Relaxed structures from a DFT study of gaseous GaMe(iPr); name: isopropyl(methyl)gallium

They can include metastable forms and fragments. An ion may have rearranged or come apart. Learned potentials proposed many of the starting structures.

The neutral form of GaMe(iPr) (4 C, 1 Ga and 10 H atoms, doublet), relaxed in ωB97X-D3(BJ):
15
pbc="F F F"
Ga -0.228 0.287 -1.659
C 1.229 1.618 -1.359
H 1.985 1.201 -0.673
H 0.795 2.51 -0.874
H 1.725 1.938 -2.287
C -1.136 0.303 1.091
C -0.849 -0.711 -0.021
C 0.25 -1.7 0.381
H -0.242 0.906 1.328
H -1.943 1.004 0.819
H -1.444 -0.2 2.027
H -1.769 -1.269 -0.256
H 0.437 -2.456 -0.4
H 1.207 -1.186 0.579
H -0.017 -2.245 1.305

The cation of GaMe(iPr) (4 C, 1 Ga and 10 H atoms, charge +1, singlet), relaxed in ωB97X-D3(BJ):
15
pbc="F F F"
Ga 0.383 0.664 -0.829
C 1.46 1.919 -1.788
H 2.518 1.794 -1.506
H 1.141 2.945 -1.548
H 1.353 1.751 -2.872
C -1.327 0.08 1.387
C -0.695 -0.603 0.161
C 0.14 -1.845 0.522
H -0.568 0.411 2.112
H -1.954 0.945 1.118
H -1.976 -0.644 1.904
H -1.493 -0.894 -0.547
H 0.559 -2.351 -0.362
H 0.967 -1.601 1.209
H -0.507 -2.572 1.038

The anion of GaMe(iPr) (4 C, 1 Ga and 10 H atoms, charge -1, singlet), relaxed in ωB97X-D3(BJ):
15
pbc="F F F"
Ga 1.561 -0.746 0.297
C 1.942 1 1.384
H 1.038 1.391 1.891
H 2.258 1.769 0.648
H 2.749 0.901 2.132
C -1.337 -0.303 0.562
C -0.27 -0.089 -0.511
C -0.652 -0.799 -1.807
H -1.396 -1.37 0.856
H -1.115 0.269 1.481
H -2.361 -0.012 0.235
H -0.175 1 -0.703
H -1.649 -0.498 -2.203
H -0.681 -1.896 -1.656
H 0.088 -0.617 -2.607
